Relaxed structures from a DFT study of the etch step (*Si)2(*SiI)SiI + HI(g) → (*Si)(*SiI)SiI2 + *SiH (HI breaking the Si-Si back bond) on Si(100)-(2×1), with one I on each dimer atom

They can include metastable forms, forms that only their symmetry keeps from distorting, and reference structures, such as a clean host or a free molecule. Many lattices were held, and may come from another functional. Learned potentials proposed many of the starting structures, and made any amorphous part.

A slab (16 H, 8 I and 56 Si atoms), relaxed in r2SCAN+rVV10 with the first 32 atoms held:
80
Lattice="10.8715 0 0 0 10.8715 0 0 0 25" pbc="T T F"
H 0.806 0.806 6.005
H 6.239 0.804 6
H 1.912 1.912 6.005
H 7.35 1.914 6
H 3.524 3.524 6.005
H 8.957 3.522 6
H 4.63 4.63 6.005
H 10.068 4.632 6
H 0.804 6.239 6
H 6.242 6.242 6.005
H 7.348 7.348 6.005
H 1.914 7.35 6
H 3.522 8.957 6
H 8.959 8.959 6.005
H 4.632 10.068 6
H 10.066 10.066 6.005
Si 0 0 6.928
Si 5.436 0 6.928
Si 2.718 2.718 6.928
Si 8.154 2.718 6.928
Si 0 5.436 6.928
Si 5.436 5.436 6.928
Si 2.718 8.154 6.928
Si 8.154 8.154 6.928
Si 4.077 1.359 8.287
Si 9.513 1.359 8.287
Si 1.359 4.077 8.287
Si 6.795 4.077 8.287
Si 4.077 6.795 8.287
Si 9.513 6.795 8.287
Si 1.359 9.513 8.287
Si 6.795 9.513 8.287
Si 8.132 0.022 9.632
Si 8.176 5.414 9.632
Si 2.696 5.458 9.632
Si 2.74 10.85 9.633
Si 5.459 2.695 9.652
Si 10.848 2.741 9.651
Si 0.023 8.131 9.651
Si 5.412 8.177 9.651
Si 1.368 1.351 10.917
Si 4.068 4.086 10.916
Si 6.804 6.787 10.916
Si 9.504 9.522 10.916
Si 6.808 1.348 11.079
Si 9.501 4.088 11.079
Si 1.372 6.784 11.079
Si 4.065 9.524 11.079
Si 0.002 0 12.236
Si 2.718 2.719 12.235
Si 5.437 5.436 12.234
Si 8.154 8.156 12.234
Si 5.437 0 12.475
Si 8.156 2.717 12.479
Si 0.001 5.436 12.475
Si 2.719 8.153 12.479
Si 9.614 1.318 13.722
Si 4.035 1.453 13.716
Si 1.402 3.982 13.72
Si 6.697 4.115 13.716
Si 4.177 6.754 13.721
Si 9.471 6.89 13.715
Si 6.838 9.419 13.719
Si 1.262 9.551 13.72
Si 7.707 5.881 14.845
Si 2.273 0.444 14.85
Si 3.17 4.987 14.852
Si 8.606 10.423 14.853
Si 0.576 2.148 14.992
Si 4.867 3.283 14.988
Si 6.012 7.585 14.99
Si 10.302 8.719 14.989
I 7.706 0.452 16.94
I 8.636 4.974 16.918
I 2.278 5.89 16.941
I 3.196 10.419 16.931
I 0.394 2.347 17.437
I 5.077 3.087 17.43
I 5.829 7.781 17.435
I 10.513 8.521 17.432

A slab (17 H, 9 I and 56 Si atoms), relaxed in r2SCAN+rVV10 with the first 32 atoms held:
82
Lattice="10.8715 0 0 0 10.8715 0 0 0 27.5" pbc="T T F"
H 0.806 0.806 6.005
H 6.239 0.804 6
H 1.912 1.912 6.005
H 7.35 1.914 6
H 3.524 3.524 6.005
H 8.957 3.522 6
H 4.63 4.63 6.005
H 10.068 4.632 6
H 0.804 6.239 6
H 6.242 6.242 6.005
H 7.348 7.348 6.005
H 1.914 7.35 6
H 3.522 8.957 6
H 8.959 8.959 6.005
H 4.632 10.068 6
H 10.066 10.066 6.005
Si 0 0 6.928
Si 5.436 0 6.928
Si 2.718 2.718 6.928
Si 8.154 2.718 6.928
Si 0 5.436 6.928
Si 5.436 5.436 6.928
Si 2.718 8.154 6.928
Si 8.154 8.154 6.928
Si 4.077 1.359 8.287
Si 9.513 1.359 8.287
Si 1.359 4.077 8.287
Si 6.795 4.077 8.287
Si 4.077 6.795 8.287
Si 9.513 6.795 8.287
Si 1.359 9.513 8.287
Si 6.795 9.513 8.287
Si 8.131 0.021 9.632
Si 8.176 5.415 9.632
Si 2.695 5.458 9.631
Si 2.739 10.85 9.632
Si 5.46 2.693 9.651
Si 10.849 2.741 9.652
Si 0.023 8.132 9.652
Si 5.412 8.178 9.651
Si 1.366 1.349 10.917
Si 4.067 4.084 10.913
Si 6.803 6.787 10.916
Si 9.504 9.523 10.917
Si 6.808 1.346 11.08
Si 9.502 4.089 11.079
Si 1.372 6.783 11.079
Si 4.063 9.525 11.079
Si 10.869 0.002 12.238
Si 2.72 2.715 12.232
Si 5.435 5.433 12.23
Si 8.153 8.156 12.235
Si 8.156 2.719 12.477
Si 0.001 5.436 12.477
Si 2.717 8.155 12.478
Si 5.435 10.87 12.477
Si 9.609 1.321 13.725
Si 4.038 1.456 13.718
Si 1.4 3.977 13.715
Si 6.698 4.119 13.714
Si 4.177 6.754 13.714
Si 9.474 6.895 13.716
Si 6.834 9.416 13.721
Si 1.263 9.556 13.721
Si 3.173 4.981 14.839
Si 7.708 5.885 14.846
Si 2.273 0.449 14.853
Si 8.598 10.426 14.857
Si 0.572 2.15 14.995
Si 4.872 3.285 14.99
Si 6.005 7.583 14.991
Si 10.3 8.726 14.99
I 7.688 0.444 16.945
I 8.615 4.97 16.924
I 2.215 5.904 16.902
I 3.181 10.417 16.937
I 0.38 2.354 17.44
I 5.061 3.1 17.435
I 5.78 7.742 17.435
I 10.494 8.521 17.434
H 3.686 5.64 19.27
I 4.222 5.775 20.798

A slab (17 H, 9 I and 56 Si atoms), relaxed in r2SCAN+rVV10 with the first 32 atoms held:
82
Lattice="10.8715 0 0 0 10.8715 0 0 0 27.5" pbc="T T F"
H 0.806 0.806 6.005
H 6.239 0.804 6
H 1.912 1.912 6.005
H 7.35 1.914 6
H 3.524 3.524 6.005
H 8.957 3.522 6
H 4.63 4.63 6.005
H 10.068 4.632 6
H 0.804 6.239 6
H 6.242 6.242 6.005
H 7.348 7.348 6.005
H 1.914 7.35 6
H 3.522 8.957 6
H 8.959 8.959 6.005
H 4.632 10.068 6
H 10.066 10.066 6.005
Si 0 0 6.928
Si 5.436 0 6.928
Si 2.718 2.718 6.928
Si 8.154 2.718 6.928
Si 0 5.436 6.928
Si 5.436 5.436 6.928
Si 2.718 8.154 6.928
Si 8.154 8.154 6.928
Si 4.077 1.359 8.287
Si 9.513 1.359 8.287
Si 1.359 4.077 8.287
Si 6.795 4.077 8.287
Si 4.077 6.795 8.287
Si 9.513 6.795 8.287
Si 1.359 9.513 8.287
Si 6.795 9.513 8.287
Si 2.734 0.013 9.636
Si 8.12 0.026 9.645
Si 5.448 2.704 9.641
Si 0.031 8.104 9.621
Si 5.418 8.173 9.626
Si 10.847 2.74 9.653
Si 2.695 5.447 9.653
Si 8.195 5.406 9.659
Si 1.368 1.391 10.949
Si 4.077 4.073 10.945
Si 6.794 6.794 10.907
Si 9.509 9.473 10.864
Si 4.106 9.56 11.019
Si 6.776 1.381 11.082
Si 9.528 4.059 11.127
Si 1.344 6.776 11.087
Si 5.438 5.454 12.242
Si 8.163 8.139 12.215
Si 10.847 10.833 12.16
Si 2.745 2.731 12.318
Si 2.715 8.235 12.35
Si 5.447 0 12.484
Si 8.102 2.729 12.514
Si 0.032 5.398 12.561
Si 9.535 1.202 13.625
Si 4.142 6.876 13.579
Si 1.266 9.559 13.64
Si 9.366 6.781 13.713
Si 6.924 9.47 13.705
Si 3.967 1.342 13.775
Si 6.641 4.156 13.797
Si 1.469 3.96 13.872
H 3.196 5.915 14.213
Si 0.385 2.151 14.823
Si 10.395 8.525 14.821
Si 5.9 7.751 14.88
Si 2.099 0.431 14.964
Si 4.953 3.041 15.039
Si 7.515 5.98 15.016
Si 8.781 10.292 14.965
Si 2.99 4.2 15.8
I 9.846 3.418 16.415
I 6.051 1.989 16.949
I 0.025 7.39 16.938
I 3.59 6.249 17.022
I 5.773 8.935 17.033
I 2.384 10.285 17.166
I 9.027 10.741 17.395
I 7.533 5.643 17.476
I 2.331 2.979 17.859

A slab (17 H, 9 I and 56 Si atoms), relaxed in r2SCAN+rVV10 with the first 32 atoms held:
82
Lattice="10.8715 0 0 0 10.8715 0 0 0 27.5" pbc="T T F"
H 0.806 0.806 6.005
H 6.239 0.804 6
H 1.912 1.912 6.005
H 7.35 1.914 6
H 3.524 3.524 6.005
H 8.957 3.522 6
H 4.63 4.63 6.005
H 10.068 4.632 6
H 0.804 6.239 6
H 6.242 6.242 6.005
H 7.348 7.348 6.005
H 1.914 7.35 6
H 3.522 8.957 6
H 8.959 8.959 6.005
H 4.632 10.068 6
H 10.066 10.066 6.005
Si 0 0 6.928
Si 5.436 0 6.928
Si 2.718 2.718 6.928
Si 8.154 2.718 6.928
Si 0 5.436 6.928
Si 5.436 5.436 6.928
Si 2.718 8.154 6.928
Si 8.154 8.154 6.928
Si 4.077 1.359 8.287
Si 9.513 1.359 8.287
Si 1.359 4.077 8.287
Si 6.795 4.077 8.287
Si 4.077 6.795 8.287
Si 9.513 6.795 8.287
Si 1.359 9.513 8.287
Si 6.795 9.513 8.287
Si 8.131 0.022 9.632
Si 8.177 5.414 9.631
Si 2.696 5.458 9.632
Si 2.741 10.849 9.631
Si 5.459 2.695 9.651
Si 10.848 2.741 9.651
Si 0.024 8.13 9.651
Si 5.413 8.177 9.652
Si 1.37 1.352 10.914
Si 4.069 4.086 10.915
Si 6.804 6.785 10.915
Si 9.504 9.521 10.914
Si 6.807 1.348 11.079
Si 9.499 4.088 11.079
Si 1.372 6.782 11.078
Si 4.064 9.524 11.079
Si 0.002 0 12.229
Si 2.719 2.719 12.233
Si 5.437 5.435 12.234
Si 8.155 8.152 12.232
Si 5.435 0.001 12.476
Si 8.153 2.719 12.479
Si 0 5.435 12.476
Si 2.719 8.153 12.477
Si 9.614 1.318 13.713
Si 4.037 1.459 13.717
Si 1.4 3.979 13.717
Si 6.696 4.116 13.721
Si 4.175 6.752 13.718
Si 9.472 6.891 13.717
Si 6.833 9.413 13.714
Si 1.261 9.553 13.715
Si 2.271 0.446 14.844
Si 7.708 5.882 14.85
Si 8.604 10.421 14.836
Si 3.164 4.989 14.85
Si 0.573 2.147 14.989
Si 4.863 3.289 14.995
Si 6.008 7.582 14.988
Si 10.302 8.722 14.989
I 7.716 0.502 16.913
I 8.609 4.975 16.935
I 2.263 5.907 16.931
I 3.163 10.404 16.931
I 0.388 2.351 17.433
I 5.049 3.082 17.439
I 5.824 7.794 17.435
I 10.49 8.537 17.434
H 5.732 10.639 18.952
I 5.46 10.852 20.535

A slab (17 H, 9 I and 56 Si atoms), relaxed in r2SCAN+rVV10 with the first 32 atoms held:
82
Lattice="10.8715 0 0 0 10.8715 0 0 0 27.5" pbc="T T F"
H 0.806 0.806 6.005
H 6.239 0.804 6
H 1.912 1.912 6.005
H 7.35 1.914 6
H 3.524 3.524 6.005
H 8.957 3.522 6
H 4.63 4.63 6.005
H 10.068 4.632 6
H 0.804 6.239 6
H 6.242 6.242 6.005
H 7.348 7.348 6.005
H 1.914 7.35 6
H 3.522 8.957 6
H 8.959 8.959 6.005
H 4.632 10.068 6
H 10.066 10.066 6.005
Si 0 0 6.928
Si 5.436 0 6.928
Si 2.718 2.718 6.928
Si 8.154 2.718 6.928
Si 0 5.436 6.928
Si 5.436 5.436 6.928
Si 2.718 8.154 6.928
Si 8.154 8.154 6.928
Si 4.077 1.359 8.287
Si 9.513 1.359 8.287
Si 1.359 4.077 8.287
Si 6.795 4.077 8.287
Si 4.077 6.795 8.287
Si 9.513 6.795 8.287
Si 1.359 9.513 8.287
Si 6.795 9.513 8.287
Si 8.131 0.022 9.632
Si 8.176 5.414 9.631
Si 2.695 5.458 9.632
Si 2.74 10.85 9.631
Si 5.459 2.695 9.651
Si 10.848 2.742 9.651
Si 0.023 8.131 9.652
Si 5.412 8.177 9.651
Si 1.368 1.351 10.914
Si 4.068 4.085 10.915
Si 6.804 6.786 10.914
Si 9.504 9.521 10.916
Si 6.807 1.348 11.079
Si 9.5 4.089 11.078
Si 1.371 6.783 11.078
Si 4.065 9.525 11.078
Si 0 0.002 12.233
Si 2.717 2.718 12.233
Si 5.436 5.437 12.231
Si 8.153 8.153 12.234
Si 5.435 0.001 12.476
Si 8.155 2.718 12.478
Si 0.001 5.435 12.476
Si 2.718 8.155 12.477
Si 9.613 1.321 13.72
Si 4.036 1.457 13.716
Si 1.401 3.98 13.717
Si 6.695 4.118 13.716
Si 4.176 6.756 13.714
Si 9.475 6.893 13.717
Si 6.837 9.419 13.717
Si 1.262 9.556 13.716
Si 3.166 4.993 14.847
Si 7.702 5.889 14.841
Si 2.271 0.448 14.851
Si 8.602 10.427 14.85
Si 0.573 2.15 14.992
Si 4.862 3.289 14.988
Si 6.005 7.589 14.988
Si 10.301 8.726 14.986
I 7.703 0.461 16.936
I 8.581 4.931 16.924
I 2.279 5.891 16.939
I 3.172 10.403 16.933
I 0.386 2.363 17.436
I 5.046 3.076 17.432
I 5.819 7.782 17.433
I 10.497 8.514 17.428
H 10.348 5.652 19.059
I 0.214 5.554 20.5

A slab (17 H, 9 I and 56 Si atoms), relaxed in r2SCAN+rVV10 with the first 32 atoms held:
82
Lattice="10.8715 0 0 0 10.8715 0 0 0 27.5" pbc="T T F"
H 0.806 0.806 6.005
H 6.239 0.804 6
H 1.912 1.912 6.005
H 7.35 1.914 6
H 3.524 3.524 6.005
H 8.957 3.522 6
H 4.63 4.63 6.005
H 10.068 4.632 6
H 0.804 6.239 6
H 6.242 6.242 6.005
H 7.348 7.348 6.005
H 1.914 7.35 6
H 3.522 8.957 6
H 8.959 8.959 6.005
H 4.632 10.068 6
H 10.066 10.066 6.005
Si 0 0 6.928
Si 5.436 0 6.928
Si 2.718 2.718 6.928
Si 8.154 2.718 6.928
Si 0 5.436 6.928
Si 5.436 5.436 6.928
Si 2.718 8.154 6.928
Si 8.154 8.154 6.928
Si 4.077 1.359 8.287
Si 9.513 1.359 8.287
Si 1.359 4.077 8.287
Si 6.795 4.077 8.287
Si 4.077 6.795 8.287
Si 9.513 6.795 8.287
Si 1.359 9.513 8.287
Si 6.795 9.513 8.287
Si 8.129 0.026 9.634
Si 10.837 2.743 9.635
Si 8.148 5.436 9.638
Si 2.701 5.456 9.641
Si 2.763 10.808 9.617
Si 5.461 2.713 9.654
Si 0.039 8.133 9.652
Si 5.412 8.17 9.662
Si 1.348 1.292 10.831
Si 4.075 4.094 10.942
Si 9.505 9.515 10.904
Si 6.771 6.787 10.967
Si 6.815 1.375 11.077
Si 9.481 4.104 11.05
Si 1.389 6.791 11.092
Si 4.068 9.493 11.113
Si 2.693 2.632 12.118
Si 0.004 0.002 12.206
Si 8.162 8.172 12.242
Si 5.407 5.446 12.337
Si 10.836 5.457 12.432
Si 5.44 0.029 12.457
Si 8.162 2.755 12.486
Si 2.738 8.112 12.564
Si 1.4 3.947 13.527
Si 9.698 1.406 13.686
Si 3.995 1.46 13.672
Si 9.463 6.897 13.74
Si 6.92 9.544 13.693
Si 1.248 9.555 13.702
Si 6.708 4.134 13.788
H 2.62 4.77 13.86
Si 4.267 6.811 13.912
Si 2.255 0.426 14.845
Si 8.702 10.542 14.843
Si 7.698 5.924 14.936
Si 0.683 2.229 14.982
Si 4.873 3.195 15.014
Si 6.135 7.776 14.994
Si 10.278 8.748 14.976
Si 3.637 5.236 15.581
I 1.337 6.081 16.076
I 8.484 0.771 17.017
I 2.707 10.133 16.955
I 8.348 4.979 17.104
I 5.166 2.073 17.157
I 6.166 8.678 17.274
I 0.79 2.695 17.404
I 10.198 8.411 17.439
I 4.388 5.572 17.937

A slab (17 H, 9 I and 56 Si atoms), relaxed in r2SCAN+rVV10 with the first 32 atoms held:
82
Lattice="10.8715 0 0 0 10.8715 0 0 0 27.5" pbc="T T F"
H 0.806 0.806 6.006
H 6.239 0.804 6
H 1.912 1.912 6.006
H 7.35 1.914 6
H 3.524 3.524 6.006
H 8.957 3.522 6
H 4.63 4.63 6.006
H 10.068 4.632 6
H 0.804 6.239 6
H 6.242 6.242 6.006
H 7.348 7.348 6.006
H 1.914 7.35 6
H 3.522 8.957 6
H 8.959 8.959 6.006
H 4.632 10.068 6
H 10.066 10.066 6.006
Si 0 0 6.928
Si 5.436 0 6.928
Si 2.718 2.718 6.928
Si 8.154 2.718 6.928
Si 0 5.436 6.928
Si 5.436 5.436 6.928
Si 2.718 8.154 6.928
Si 8.154 8.154 6.928
Si 4.077 1.359 8.287
Si 9.513 1.359 8.287
Si 1.359 4.077 8.287
Si 6.795 4.077 8.287
Si 4.077 6.795 8.287
Si 9.513 6.795 8.287
Si 1.359 9.513 8.287
Si 6.795 9.513 8.287
Si 2.718 0.006 9.639
Si 8.128 0.024 9.635
Si 8.218 5.391 9.617
Si 2.698 5.452 9.642
Si 5.411 8.189 9.636
Si 5.44 2.692 9.655
Si 10.855 2.743 9.662
Si 0.021 8.115 9.652
Si 6.861 6.805 10.832
Si 4.061 4.079 10.943
Si 9.511 9.52 10.906
Si 1.367 1.383 10.968
Si 6.781 1.341 11.078
Si 9.531 4.086 11.115
Si 1.363 6.766 11.093
Si 4.05 9.545 11.051
Si 5.521 5.46 12.121
Si 8.152 8.149 12.208
Si 10.853 10.865 12.244
Si 2.708 2.748 12.339
Si 2.695 8.191 12.434
Si 8.124 2.716 12.461
Si 5.399 10.866 12.486
Si 0.04 5.418 12.565
Si 4.205 6.756 13.527
Si 9.483 1.237 13.696
Si 6.694 4.161 13.677
Si 9.47 6.907 13.707
Si 6.748 9.33 13.686
Si 1.257 9.565 13.743
Si 4.021 1.448 13.79
Si 1.344 3.891 13.913
H 3.379 5.538 13.864
Si 8.484 10.324 14.841
Si 2.229 0.459 14.939
Si 7.726 5.903 14.852
Si 0.379 2.024 14.996
Si 4.959 3.283 15.019
Si 5.922 7.476 14.981
Si 10.278 8.749 14.979
Si 2.917 4.522 15.584
I 2.063 6.82 16.079
I 8.878 5.46 16.971
I 7.388 10.551 17.017
I 3.17 10.677 17.108
I 6.078 2.991 17.163
I 10.351 2.006 17.276
I 5.448 7.374 17.402
I 10.612 8.838 17.443
I 2.589 3.774 17.944
